Relaxed surfaces of CuGaO2 (R-3m)

Miller indices refer to the conventional cell with roughly a = 3.0 Å, c = 17.2 Å. A slab's termination, or an adsorbate's site, needn't be the most stable one. Unless it was free, the lattice is the bulk crystal's, which may come from another functional.

A (11-20) slab with H2O added as an adsorbate (10 Cu, 10 Ga, 2 H and 21 O atoms), relaxed in r2SCAN with the first 16 atoms held:
43
Lattice="-3.4248 5.7163 0 -6.8495 -5.7163 0 0 0 20.0719" pbc="T T F"
O -7.036 -3.854 5.794
O -4.956 -1.86 5.795
O -5.324 1.861 5.794
O -3.244 3.858 5.791
Cu -5.137 0 5.908
Cu -0.006 0.002 5.901
Ga -3.429 -2.859 5.989
Ga -1.714 2.862 5.989
Ga -5.997 -2.858 7.208
Ga -4.285 2.861 7.205
O -7.652 -1.824 7.322
O -2.518 -1.823 7.321
O -7.763 1.825 7.324
O -2.63 1.828 7.321
Cu -7.703 0 7.373
Cu -2.57 0.002 7.371
O -5.166 1.854 8.745
O -6.874 -3.848 8.8
Ga -3.441 -2.865 8.804
Ga -8.554 -2.849 8.785
O -5.127 -1.871 8.78
Cu -5.144 -0.01 8.753
Cu -0.006 0.003 8.796
O -3.402 3.851 8.792
O -2.505 -1.823 10.222
Cu -7.699 0.021 10.223
Cu -2.546 0.005 10.169
O -2.617 1.835 10.242
O -7.669 -1.811 10.264
O -7.743 1.846 10.29
Ga -4.302 2.801 10.299
Ga -5.983 -2.851 10.389
Cu -5.131 -0.025 11.603
Ga -1.734 2.875 11.582
Ga -3.365 -2.774 11.657
Cu -0.011 0.01 11.657
O -5.287 1.807 11.667
O -7.063 -3.852 11.796
O -4.981 -1.862 11.759
O -3.289 3.847 11.845
H -4.835 3.818 12.924
O -2.359 -1.815 13.202
H -2.555 -0.87 13.248

A (11-20) slab with H2O added as an adsorbate (10 Cu, 10 Ga, 2 H and 21 O atoms), relaxed in r2SCAN with the first 16 atoms held:
43
Lattice="-3.4248 5.7163 0 -6.8495 -5.7163 0 0 0 20.0719" pbc="T T F"
O -7.036 -3.854 5.794
O -4.956 -1.86 5.795
O -5.324 1.861 5.794
O -3.244 3.858 5.791
Cu -5.137 0 5.908
Cu -0.006 0.002 5.901
Ga -3.429 -2.859 5.989
Ga -1.714 2.862 5.989
Ga -5.997 -2.858 7.208
Ga -4.285 2.861 7.205
O -7.652 -1.824 7.322
O -2.518 -1.823 7.321
O -7.763 1.825 7.324
O -2.63 1.828 7.321
Cu -7.703 0 7.373
Cu -2.57 0.002 7.371
Cu -5.158 -0.04 8.719
O -5.186 1.817 8.674
O -6.873 -3.846 8.825
Ga -3.464 -2.863 8.828
Ga -8.525 -2.828 8.813
O -5.142 -1.886 8.763
Cu -0.015 0.001 8.842
O -3.394 3.836 8.828
O -2.463 -1.803 10.171
Cu -2.518 0.03 10.177
Ga -4.359 2.684 10.151
O -7.677 -1.806 10.319
Cu -7.672 0.043 10.303
O -7.673 1.875 10.34
O -2.603 1.882 10.319
Ga -5.913 -2.833 10.413
Ga -8.46 -2.916 11.64
Cu -5.08 0.068 11.565
O -5.157 1.907 11.649
O -4.97 -1.761 11.678
O -6.932 -3.865 11.819
Ga -3.252 -2.577 11.781
Cu -10.095 0.025 11.88
O -2.902 3.918 12.367
H -3.674 3.539 12.827
O -2.467 -1.775 13.23
H -3.068 -1.181 13.686

A (11-20) slab with NH3 added as an adsorbate (10 Cu, 10 Ga, 3 H, 1 N and 20 O atoms), relaxed in r2SCAN with the first 16 atoms held:
44
Lattice="-3.4248 5.7163 0 -6.8495 -5.7163 0 0 0 20.0719" pbc="T T F"
O -7.036 -3.854 5.794
O -4.956 -1.86 5.795
O -5.324 1.861 5.794
O -3.244 3.858 5.791
Cu -5.137 0 5.908
Cu -0.006 0.002 5.901
Ga -3.429 -2.859 5.989
Ga -1.714 2.862 5.989
Ga -5.997 -2.858 7.208
Ga -4.285 2.861 7.205
O -7.652 -1.824 7.322
O -2.518 -1.823 7.321
O -7.763 1.825 7.324
O -2.63 1.828 7.321
Cu -7.703 0 7.373
Cu -2.57 0.002 7.371
O -5.09 -1.819 8.677
Cu -5.121 0.04 8.718
O -5.144 1.89 8.748
O -6.879 -3.833 8.829
Cu -10.266 0.003 8.842
Ga -1.753 2.834 8.807
Ga -6.821 2.858 8.836
O -3.414 3.85 8.82
Ga -5.922 -2.684 10.154
Cu -7.748 -0.014 10.194
O -7.804 1.818 10.222
O -7.687 -1.871 10.302
Cu -2.611 -0.036 10.305
O -2.595 1.813 10.305
O -2.615 -1.87 10.358
Ga -4.359 2.829 10.388
Cu -5.22 -0.075 11.535
O -5.276 1.74 11.624
Ga -1.833 2.937 11.624
O -5.183 -1.904 11.662
Ga -6.968 2.65 11.807
O -3.359 3.883 11.803
Cu -0.216 -0.012 11.872
O -7.414 -3.907 12.383
H -6.629 -3.489 12.778
N -7.525 2.082 13.492
H -4.508 -2.889 14.042
H -6.799 1.649 14.048

A (11-20) slab with NH3 added as an adsorbate (10 Cu, 10 Ga, 3 H, 1 N and 20 O atoms), relaxed in r2SCAN with the first 16 atoms held:
44
Lattice="-3.4248 5.7163 0 -6.8495 -5.7163 0 0 0 20.0719" pbc="T T F"
O -7.036 -3.854 5.794
O -4.956 -1.86 5.795
O -5.324 1.861 5.794
O -3.244 3.858 5.791
Cu -5.137 0 5.908
Cu -0.006 0.002 5.901
Ga -3.429 -2.859 5.989
Ga -1.714 2.862 5.989
Ga -5.997 -2.858 7.208
Ga -4.285 2.861 7.205
O -7.652 -1.824 7.322
O -2.518 -1.823 7.321
O -7.763 1.825 7.324
O -2.63 1.828 7.321
Cu -7.703 0 7.373
Cu -2.57 0.002 7.371
O -6.876 -3.849 8.793
Ga -3.419 -2.847 8.807
O -5.116 -1.855 8.753
Cu -5.139 0.011 8.751
Cu -0.002 0.001 8.793
O -5.159 1.873 8.772
Ga -1.725 2.85 8.781
O -3.409 3.852 8.797
O -7.665 -1.832 10.239
Cu -7.739 -0.004 10.171
Cu -2.586 -0.022 10.223
O -7.777 1.821 10.241
O -2.614 1.813 10.249
Ga -5.982 -2.803 10.318
O -2.541 -1.848 10.298
Ga -4.295 2.854 10.372
Cu -5.121 0.021 11.586
Ga -1.708 2.845 11.57
O -4.992 -1.805 11.678
Cu -0.003 -0.003 11.659
O -5.259 1.855 11.734
Ga -6.901 2.758 11.666
O -7.017 -3.849 11.839
O -3.22 3.859 11.799
H -5.333 -3.922 13.062
N -7.764 1.839 13.321
H -7.402 0.907 13.49
H -4.26 -3.331 14.17

A (11-20) slab (10 Cu, 10 Ga and 20 O atoms), relaxed in r2SCAN with the first 16 atoms held:
40
Lattice="-3.4248 5.7163 0 -6.8495 -5.7163 0 0 0 20.0719" pbc="T T F"
O -7.036 -3.854 5.794
O -4.956 -1.86 5.795
O -5.324 1.861 5.794
O -3.244 3.858 5.791
Cu -5.137 0 5.908
Cu -0.006 0.002 5.901
Ga -3.429 -2.859 5.989
Ga -1.714 2.862 5.989
Ga -5.997 -2.858 7.208
Ga -4.285 2.861 7.205
O -7.652 -1.824 7.322
O -2.518 -1.823 7.321
O -7.763 1.825 7.324
O -2.63 1.828 7.321
Cu -7.703 0 7.373
Cu -2.57 0.002 7.371
O -6.877 -3.85 8.785
Ga -3.428 -2.856 8.785
O -5.118 -1.864 8.785
Cu -5.141 0.002 8.783
Cu -0.004 0.002 8.785
O -5.164 1.867 8.784
Ga -1.717 2.859 8.785
O -3.406 3.853 8.784
O -7.654 -1.823 10.247
O -2.517 -1.823 10.247
Cu -7.712 0.002 10.196
Cu -2.573 0.002 10.196
O -7.765 1.827 10.248
O -2.628 1.827 10.247
Ga -5.997 -2.855 10.364
Ga -4.285 2.86 10.363
Ga -3.428 -2.856 11.581
Ga -1.716 2.86 11.58
Cu -5.14 0.002 11.664
Cu -0.004 0.002 11.663
O -7.037 -3.853 11.776
O -4.956 -1.858 11.776
O -5.325 1.862 11.775
O -3.245 3.858 11.775
